Relaxed point defects in Nd3NS3 (Pnma)

Each is one defect in a periodic cell, named by the atoms that it adds and removes. Nearby atoms may have rearranged, and its site needn't be the most stable one. Unless it was free, the lattice is the bulk crystal's, which may come from another functional.

One S vacancy (N12Nd36S35, charge +2), relaxed in r2SCAN:
83
Lattice="0 -12.0759 0 -12.2882 0 0 0 0 -13.1748" pbc="T T T"
S -1.726 -11.07 -13.11
S -1.721 -7.033 -13.113
S -1.721 -3.032 -13.114
S -5.086 -11.071 -11.702
S -5.105 -7.066 -11.71
S -5.105 -3.003 -11.709
Nd -7.108 -9.071 -11.496
Nd -7.094 -5.034 -11.46
Nd -7.107 -0.997 -11.496
Nd -2.662 -9.05 -11.379
Nd -2.705 -5.033 -11.369
Nd -2.662 -1.016 -11.379
Nd -11.75 -11.071 -11.326
Nd -11.764 -7.027 -11.257
Nd -11.763 -3.041 -11.256
S -8.975 -11.072 -10.629
S -8.942 -7.057 -10.593
S -8.941 -3.008 -10.592
N -0.483 -9.062 -10.53
N -0.556 -5.034 -10.52
N -0.484 -1.006 -10.53
N -6.749 -9.146 -9.196
N -6.689 -5.034 -9.215
N -6.749 -0.921 -9.195
S -2.707 -11.072 -9.142
S -2.796 -7.093 -9.107
S -2.796 -2.977 -9.107
Nd -5.475 -11.071 -8.669
Nd -8.941 -8.953 -8.505
Nd -5.641 -7.064 -8.512
Nd -5.642 -3.002 -8.514
Nd -8.94 -1.112 -8.501
Nd -0.882 -9.054 -8.293
Nd -8.832 -5.031 -8.306
Nd -0.988 -5.036 -8.273
Nd -0.883 -1.018 -8.294
S -11.233 -7.011 -8.01
S -11.234 -3.058 -8.009
S -11.028 -11.073 -7.865
S -7.853 -7.102 -6.645
S -7.85 -2.965 -6.641
S -4.607 -9.086 -6.503
S -4.503 -5.033 -6.517
S -4.611 -0.982 -6.504
S -1.097 -9.028 -5.23
S -1.023 -5.029 -5.203
S -1.095 -1.036 -5.23
Nd -11.469 -11.07 -4.855
Nd -11.304 -7.054 -4.913
Nd -11.303 -3.006 -4.912
Nd -3.515 -11.075 -4.843
Nd -3.434 -7.041 -4.836
Nd -3.434 -3.025 -4.837
Nd -6.663 -5.035 -4.588
Nd -6.652 -8.963 -4.499
Nd -6.648 -1.104 -4.495
S -9.476 -9.144 -4.13
S -9.471 -0.919 -4.134
S -9.476 -5.031 -4.011
N -5.669 -11.07 -3.91
N -5.585 -7.019 -3.872
N -5.584 -3.05 -3.872
N -11.728 -7.064 -2.68
N -11.729 -3 -2.68
N -11.793 -11.069 -2.622
S -3.354 -9.066 -2.623
S -3.299 -5.034 -2.627
S -3.349 -1 -2.622
Nd -0.503 -5.034 -1.983
Nd -0.55 -9.042 -1.932
Nd -0.549 -1.022 -1.932
Nd -9.606 -11.072 -1.819
Nd -9.576 -7.047 -1.793
Nd -9.577 -3.021 -1.792
Nd -5.164 -11.074 -1.697
Nd -5.096 -7.025 -1.64
Nd -5.095 -3.038 -1.641
S -7.163 -9.038 -1.386
S -7.142 -5.033 -1.367
S -7.167 -1.03 -1.386
S -10.593 -9.049 -0.101
S -10.584 -5.033 -0.085
S -10.592 -1.017 -0.099

One S vacancy (N12Nd36S35, charge +1, atomic moments summing to 0.3 μB), loosely relaxed in r2SCAN:
83
Lattice="0 -12.0759 0 -12.2882 0 0 0 0 -13.1748" pbc="T T T"
S -1.712 -11.07 -13.103
S -1.701 -7.039 -13.111
S -1.704 -3.025 -13.111
S -5.1 -11.07 -11.737
S -5.097 -7.042 -11.75
S -5.098 -3.026 -11.748
Nd -7.108 -9.053 -11.485
Nd -7.113 -5.035 -11.467
Nd -7.107 -1.012 -11.486
Nd -2.681 -9.053 -11.376
Nd -2.696 -5.034 -11.38
Nd -2.682 -1.01 -11.375
Nd -11.744 -11.072 -11.293
Nd -11.754 -7.038 -11.241
Nd -11.753 -3.029 -11.243
S -8.95 -11.071 -10.607
S -8.947 -7.059 -10.585
S -8.946 -3.008 -10.582
N -0.502 -9.066 -10.529
N -0.539 -5.033 -10.522
N -0.503 -1.002 -10.53
N -6.699 -9.091 -9.232
N -6.688 -5.032 -9.233
N -6.7 -0.979 -9.233
S -2.756 -11.071 -9.136
S -2.795 -7.071 -9.128
S -2.791 -2.998 -9.127
Nd -5.561 -11.071 -8.613
Nd -5.631 -7.059 -8.533
Nd -5.627 -3.006 -8.532
Nd -8.875 -9.014 -8.418
Nd -8.874 -1.048 -8.419
Nd -0.905 -9.06 -8.293
Nd -8.83 -5.034 -8.326
Nd -0.967 -5.038 -8.281
Nd -0.903 -1.009 -8.293
S -11.233 -7.032 -8.001
S -11.234 -3.039 -8
S -11.118 -11.071 -7.91
S -7.83 -7.076 -6.64
S -7.83 -2.99 -6.642
S -4.566 -9.068 -6.505
S -4.488 -5.034 -6.517
S -4.565 -0.999 -6.504
S -1.083 -9.031 -5.218
S -1.028 -5.032 -5.202
S -1.085 -1.033 -5.218
Nd -11.434 -11.07 -4.878
Nd -11.309 -7.049 -4.913
Nd -11.309 -3.012 -4.912
Nd -3.504 -11.071 -4.843
Nd -3.44 -7.045 -4.834
Nd -3.44 -3.024 -4.834
Nd -6.665 -5.034 -4.604
Nd -6.66 -8.988 -4.548
Nd -6.661 -1.081 -4.548
S -9.483 -9.123 -4.12
S -9.483 -0.942 -4.117
S -9.48 -5.032 -4.015
N -5.654 -11.071 -3.925
N -5.597 -7.031 -3.893
N -5.596 -3.036 -3.893
N -11.736 -7.062 -2.679
N -11.737 -3.003 -2.679
N -11.785 -11.07 -2.64
S -3.351 -9.064 -2.613
S -3.314 -5.034 -2.617
S -3.351 -1 -2.613
Nd -0.509 -5.033 -1.977
Nd -0.548 -9.05 -1.937
Nd -0.547 -1.016 -1.938
Nd -9.605 -11.072 -1.822
Nd -9.583 -7.048 -1.796
Nd -9.581 -3.021 -1.796
Nd -5.175 -11.069 -1.706
Nd -5.123 -7.036 -1.659
Nd -5.121 -3.031 -1.66
S -7.179 -9.04 -1.408
S -7.158 -5.032 -1.388
S -7.176 -1.025 -1.409
S -10.596 -9.056 -0.1
S -10.586 -5.034 -0.087
S -10.595 -1.012 -0.101
